Relaxed structures: Fm-3m NaF(100) on Pca21 HfO2(100)

5 cells of NaF(100) on 2 of HfO2(100), with [01-3] along [011]; the film is strained by −0.9% and −1.3% in the plane and +0.6% along its normal. The learned potential PET-MAD placed the film on the substrate, for up to three pairs of terminations. DFT then relaxed up to 6 Å on each side of the interface, with the rest of the substrate held and the rest of the film rigid, and the same atoms of each slab alone.

The interface (40 F, 28 Hf, 40 Na and 56 O atoms), relaxed in r2SCAN+rVV10:
164
Lattice="5.0147 5.0371 0 -5.0147 5.0371 0 0 0 50.4" pbc="T T F"
O 0.014 3.817 7.172
O 0.014 8.854 7.172
O -2.552 6.164 7.357
O 2.463 6.164 7.357
Hf 1.203 2.534 8.106
Hf 1.203 7.571 8.106
Hf -1.223 4.989 8.288
Hf 3.792 4.989 8.288
O -2.295 3.434 8.974
O 2.72 3.434 8.974
O 0.083 1.286 9.223
O 0.083 6.323 9.223
O 0.109 3.794 9.762
O 0.11 8.831 9.762
O -2.277 5.881 10.1
O 2.738 5.881 10.1
Hf -1.196 2.518 10.696
Hf -1.197 7.554 10.696
Hf -3.836 5.009 11.021
Hf 1.179 5.009 11.021
O -2.835 3.27 11.593
O 2.18 3.27 11.593
O -0.183 1.26 12.013
O -0.183 6.297 12.013
O -0.191 3.772 12.32
O -0.191 8.809 12.32
O -2.869 5.731 12.808
O 2.146 5.731 12.808
Hf 1.165 2.522 13.326
Hf 1.165 7.559 13.326
Hf -1.165 5.04 13.667
Hf 3.85 5.04 13.667
O -2.146 3.213 14.186
O 2.869 3.213 14.186
O 0.203 1.261 14.723
O 0.203 6.298 14.723
O 0.203 3.779 14.882
O 0.203 8.816 14.882
O -2.146 5.731 15.419
O 2.869 5.731 15.419
Hf -1.165 2.521 15.937
Hf -1.165 7.559 15.937
Hf -3.849 5.04 16.279
Hf 1.165 5.04 16.279
O -2.869 3.213 16.797
O 2.146 3.213 16.797
O -0.203 1.261 17.334
O -0.203 6.298 17.334
O -0.203 3.779 17.493
O -0.203 8.816 17.493
O -2.869 5.731 18.03
O 2.146 5.731 18.03
Hf 1.165 2.522 18.549
Hf 1.165 7.559 18.549
Hf -1.165 5.04 18.89
Hf 3.85 5.04 18.89
O -2.146 3.213 19.408
O 2.869 3.213 19.408
O 0.19 1.252 19.904
O 0.182 6.299 19.92
O 0.234 3.801 20.101
O 0.241 8.81 20.142
O -2.168 5.726 20.681
O 2.841 5.733 20.697
Hf -1.1 2.516 21.114
Hf -1.148 7.56 21.14
Hf -3.811 4.941 21.569
Hf 1.14 5.039 21.571
O 2.114 3.108 21.995
O -2.651 3.325 22.187
O -0.159 1.213 22.465
O -0.151 6.347 22.463
O -0.184 3.722 22.704
O -0.325 8.821 22.799
O 2.068 5.456 23.483
O -3.052 5.585 23.53
Hf 1.28 2.455 23.708
Hf 3.848 5.195 24.048
Hf -1.821 3.883 24.072
Hf -0.128 7.085 24.331
O -0.543 2.188 24.745
O -1.933 8.082 24.653
O 1.534 8.043 24.908
O -0.728 5.291 24.978
F 3.995 5.093 26.168
Na -3.927 4.217 26.921
Na 2.001 6.386 26.866
F -0.086 7.299 26.911
Na 0.012 2.376 27.006
Na 2.922 3.192 26.975
F -3.115 6.258 27.13
F 1.094 4.353 27.201
Na -0.997 5.271 27.172
F -1.949 3.274 27.267
F 3.066 3.307 29.34
F -4.038 4.302 29.337
F 2.052 6.317 29.349
Na 0.041 7.315 29.321
F 0.009 2.265 29.392
Na -1.991 3.31 29.432
Na 1.034 4.3 29.391
F -0.978 5.332 29.441
Na -2.998 6.317 29.363
Na 4.026 5.315 29.455
Na 0.034 2.304 31.688
F -1.976 3.308 31.702
Na 3.048 3.294 31.669
Na -3.981 4.315 31.675
F 1.046 4.311 31.689
Na -0.965 5.33 31.693
F 4.04 5.321 31.701
F -2.981 6.327 31.682
Na 2.033 6.33 31.678
F 0.041 7.343 31.674
F 0.035 2.301 33.984
Na -1.97 3.309 33.984
F 3.044 3.309 33.984
F -3.976 4.316 33.984
Na 1.038 4.316 33.984
F -0.967 5.323 33.984
Na 4.047 5.323 33.984
Na -2.973 6.331 33.984
F 2.041 6.331 33.984
Na 0.036 7.338 33.984
Na 0.035 2.301 36.271
F -1.97 3.309 36.271
Na 3.044 3.309 36.271
Na -3.976 4.316 36.271
F 1.038 4.316 36.271
Na -0.967 5.323 36.271
F 4.047 5.323 36.271
F -2.973 6.331 36.271
Na 2.041 6.331 36.271
F 0.036 7.338 36.271
F 0.035 2.301 38.559
Na -1.97 3.309 38.559
F 3.044 3.309 38.559
F -3.976 4.316 38.559
Na 1.038 4.316 38.559
F -0.967 5.323 38.559
Na 4.047 5.323 38.559
Na -2.973 6.331 38.559
F 2.041 6.331 38.559
Na 0.036 7.338 38.559
Na 0.03 2.304 40.862
F -1.977 3.312 40.854
Na 3.039 3.312 40.862
Na -3.982 4.319 40.862
F 1.032 4.32 40.854
Na -0.973 5.327 40.862
F 4.041 5.327 40.854
F -2.98 6.334 40.854
Na 2.036 6.334 40.862
F 0.029 7.342 40.854
Na -1.97 3.306 43.144
Na 1.039 4.314 43.144
Na 4.048 5.321 43.144
Na -2.973 6.329 43.144
Na 0.036 7.336 43.144
F 0.035 2.3 43.181
F 3.044 3.307 43.181
F -3.977 4.314 43.181
F -0.968 5.322 43.181
F 2.041 6.329 43.181

The strained slab of Fm-3m NaF(100) alone (40 F and 40 Na atoms), relaxed in r2SCAN+rVV10:
80
Lattice="5.0147 5.0371 0 -5.0147 5.0371 0 0 0 30.24" pbc="T T F"
Na 0.127 2.376 7.095
F -1.879 3.383 7.078
Na 3.136 3.383 7.091
Na -3.884 4.39 7.091
F 1.13 4.39 7.077
Na -0.875 5.397 7.097
F 4.139 5.398 7.077
F -2.881 6.405 7.076
Na 2.133 6.405 7.094
F 0.128 7.413 7.077
F 0.125 2.377 9.387
Na -1.881 3.384 9.382
F 3.135 3.383 9.386
F -3.886 4.392 9.386
Na 1.129 4.391 9.383
F -0.877 5.398 9.386
Na 4.137 5.398 9.382
Na -2.883 6.405 9.382
F 2.131 6.406 9.387
Na 0.125 7.414 9.383
Na 0.124 2.376 11.685
F -1.881 3.385 11.685
Na 3.133 3.385 11.686
Na -3.888 4.391 11.686
F 1.128 4.392 11.685
Na -0.878 5.399 11.685
F 4.136 5.399 11.685
F -2.884 6.407 11.685
Na 2.131 6.407 11.686
F 0.125 7.414 11.685
F 0.125 2.378 13.984
Na -1.881 3.386 13.984
F 3.133 3.386 13.984
F -3.887 4.393 13.984
Na 1.127 4.393 13.984
F -0.878 5.401 13.984
Na 4.136 5.401 13.984
Na -2.884 6.408 13.984
F 2.13 6.408 13.984
Na 0.124 7.416 13.984
Na 0.125 2.378 16.271
F -1.881 3.386 16.271
Na 3.133 3.386 16.271
Na -3.887 4.393 16.271
F 1.127 4.393 16.271
Na -0.878 5.401 16.271
F 4.136 5.401 16.271
F -2.884 6.408 16.271
Na 2.13 6.408 16.271
F 0.124 7.416 16.271
F 0.125 2.378 18.558
Na -1.881 3.386 18.558
F 3.133 3.386 18.558
F -3.887 4.393 18.558
Na 1.127 4.393 18.558
F -0.878 5.401 18.558
Na 4.136 5.401 18.558
Na -2.884 6.408 18.558
F 2.13 6.408 18.558
Na 0.124 7.416 18.558
Na 0.119 2.382 20.861
F -1.888 3.39 20.854
Na 3.128 3.389 20.861
Na -3.893 4.397 20.861
F 1.121 4.397 20.854
Na -0.884 5.404 20.861
F 4.13 5.404 20.854
F -2.891 6.412 20.854
Na 2.125 6.412 20.861
F 0.118 7.419 20.854
Na -1.881 3.384 23.143
Na 1.128 4.391 23.143
Na 4.137 5.399 23.143
Na -2.884 6.406 23.143
Na 0.125 7.413 23.143
F 0.124 2.377 23.181
F 3.133 3.384 23.181
F -3.888 4.392 23.181
F -0.879 5.399 23.181
F 2.13 6.407 23.181
